Relaxed point defects in Zn2Ni11O13 (Immm)

Each is one defect in a periodic cell, named by the atoms that it adds and removes. Nearby atoms may have rearranged, and its site needn't be the most stable one. Unless it was free, the lattice is the bulk crystal's, which may come from another functional.

One Ni vacancy (Ni87O104Zn16), relaxed in r2SCAN+U:
207
Lattice="8.9008 -4.1956 0 14.8318 4.1895 0 13.3469 10.4799 19.3022" pbc="T T T"
O 5.933 -2.099 0.008
O 8.899 -2.1 0.008
O 11.866 -2.101 0.008
O 14.833 -2.101 0.009
O 8.899 2.095 0.009
O 11.866 2.094 0.008
O 14.833 2.093 0.008
O 17.799 2.092 0.008
Ni 7.417 -2.099 1.474
Ni 10.384 -2.099 1.474
Ni 13.35 -2.1 1.474
O 4.45 -0.002 1.486
O 7.416 -0.003 1.481
O 10.384 -0.003 1.481
O 13.348 -0.004 1.481
O 16.316 -0.004 1.481
O 19.282 -0.004 1.486
Ni 7.416 2.095 1.472
Ni 10.382 2.094 1.474
Ni 13.348 2.093 1.474
Ni 16.315 2.092 1.474
Ni 19.282 2.092 1.473
O 13.348 4.19 1.486
O 16.316 4.189 1.486
Ni 5.937 -0.002 2.946
Ni 8.903 -0.002 2.944
Ni 11.866 -0.003 2.948
Ni 14.829 -0.004 2.944
Ni 17.795 -0.005 2.946
Ni 11.863 4.19 2.946
Ni 14.831 4.189 2.947
Ni 17.8 4.189 2.947
O 11.867 -2.102 2.968
O 5.933 2.091 2.968
O 8.898 2.098 2.968
O 11.865 2.096 2.968
O 14.831 2.096 2.969
O 17.798 2.092 2.97
O 20.766 2.091 2.97
O 23.732 2.087 2.969
O 10.38 -0.005 4.427
O 13.352 -0.001 4.427
O 16.302 -0.003 4.425
Ni 4.449 2.098 4.437
Ni 7.416 2.095 4.435
Ni 10.382 2.091 4.437
Ni 13.348 2.093 4.437
Ni 16.313 2.091 4.437
Ni 19.282 2.091 4.437
Ni 22.251 2.092 4.437
Ni 25.216 2.091 4.437
O 10.374 4.192 4.444
O 13.347 4.193 4.437
O 16.315 4.186 4.437
O 19.29 4.186 4.444
O 22.261 4.186 4.425
Zn 11.866 -0.003 5.936
Zn 14.828 -0.002 5.937
O 8.905 2.113 5.941
O 11.868 2.097 5.936
O 14.835 2.126 5.949
O 17.804 2.077 5.944
O 20.759 2.106 5.944
Zn 8.88 4.19 5.922
Zn 11.866 4.19 5.912
Zn 14.831 4.189 5.934
Zn 17.798 4.189 5.912
Zn 20.784 4.188 5.921
Zn 23.736 4.185 5.937
O 14.828 6.253 5.949
O 17.795 6.282 5.936
O 20.758 6.265 5.941
Ni 10.386 2.083 7.434
Ni 13.348 2.092 7.443
Ni 16.319 2.09 7.446
Ni 19.282 2.091 7.439
O 7.43 4.193 7.439
O 22.232 4.186 7.439
O 25.204 4.183 7.441
O 28.192 4.19 7.441
Ni 13.344 6.289 7.446
Ni 16.315 6.286 7.443
Ni 19.277 6.296 7.434
Ni 22.247 6.284 7.435
O 10.466 4.192 7.522
O 13.304 4.19 7.501
O 16.36 4.189 7.502
O 19.196 4.187 7.522
O 14.834 2.102 8.903
O 17.803 2.086 8.898
Ni 8.895 4.186 8.93
Ni 11.856 4.189 8.904
Ni 17.807 4.19 8.904
Ni 20.768 4.192 8.93
Ni 23.73 4.183 8.932
Ni 26.698 4.186 8.929
O 11.86 6.292 8.898
O 14.829 6.277 8.903
O 17.795 6.286 8.893
O 20.76 6.286 8.894
O 23.734 6.282 8.894
O 26.699 6.283 8.893
Ni 20.765 8.385 8.932
Ni 14.832 4.189 8.983
O 13.19 4.193 10.236
O 16.473 4.186 10.236
O 10.45 4.193 10.328
O 19.213 4.186 10.327
Ni 16.294 2.109 10.415
O 22.229 4.191 10.38
O 25.222 4.193 10.379
Ni 10.381 6.287 10.388
Ni 13.369 6.27 10.415
Ni 16.291 6.265 10.414
Ni 19.27 6.286 10.389
Ni 22.247 6.284 10.388
Ni 25.224 6.282 10.389
Ni 28.204 6.304 10.414
O 19.273 8.375 10.379
O 22.265 8.377 10.38
O 29.669 6.152 11.828
O 8.905 6.282 11.834
O 11.857 6.293 11.834
O 17.794 6.282 11.837
O 20.757 6.26 11.837
O 23.737 6.308 11.837
O 26.7 6.287 11.837
O 14.826 6.416 11.828
Ni 17.759 4.187 11.896
Ni 20.78 4.179 11.891
Ni 23.735 4.215 11.881
Ni 17.797 8.382 11.884
Ni 20.76 8.354 11.881
Ni 23.715 8.389 11.891
Ni 26.736 8.381 11.896
O 19.294 4.189 13.34
Zn 13.405 6.208 13.311
Zn 16.254 6.211 13.309
Zn 28.241 6.357 13.308
O 25.2 8.38 13.34
Zn 22.188 10.557 13.31
Zn 19.259 6.286 13.381
Zn 22.247 6.284 13.377
Zn 25.236 6.282 13.382
O 13.341 8.387 13.371
O 16.32 8.383 13.368
O 19.274 8.381 13.368
O 22.253 8.377 13.371
Zn 25.213 10.477 13.386
O 16.421 4.19 13.456
O 28.074 8.379 13.456
Ni 29.663 8.379 14.813
O 14.831 6.286 14.88
O 17.804 6.296 14.889
O 20.764 6.287 14.883
O 23.73 6.281 14.883
O 26.691 6.272 14.889
Ni 11.873 8.377 14.858
Ni 14.834 8.373 14.854
Ni 17.797 8.382 14.854
Ni 20.76 8.391 14.854
Ni 23.721 8.387 14.858
Ni 26.679 8.38 14.881
Ni 32.647 8.378 14.881
O 20.763 10.478 14.88
O 23.734 10.463 14.885
O 26.692 10.49 14.885
Ni 19.281 6.289 16.347
Ni 22.247 6.284 16.347
Ni 25.214 6.28 16.347
O 13.351 8.383 16.346
O 16.31 8.379 16.348
O 19.284 8.385 16.348
O 22.243 8.381 16.346
Ni 19.278 10.482 16.336
Ni 22.247 10.482 16.335
Ni 25.213 10.477 16.347
Ni 28.179 10.471 16.335
Ni 31.148 10.471 16.336
O 25.205 8.378 16.354
O 28.183 8.379 16.355
O 31.143 8.378 16.355
O 25.221 12.576 16.354
O 20.766 6.285 17.835
O 23.729 6.283 17.835
Ni 17.797 8.382 17.815
Ni 20.763 8.383 17.817
Ni 23.727 8.381 17.819
Ni 26.698 8.379 17.82
Ni 29.663 8.379 17.812
O 17.796 10.477 17.835
O 20.763 10.477 17.831
O 23.728 10.477 17.834
O 26.697 10.476 17.834
O 29.663 10.477 17.831
O 32.63 10.476 17.835
Ni 23.728 12.574 17.82
Ni 26.699 12.572 17.819
Ni 29.663 12.57 17.817
Ni 22.247 6.284 19.298
Ni 16.313 10.479 19.297
Ni 19.281 10.478 19.294
Ni 22.245 10.478 19.294
Ni 25.213 10.477 19.296
Ni 28.18 10.475 19.294
Ni 31.145 10.475 19.294
Ni 34.112 10.475 19.297
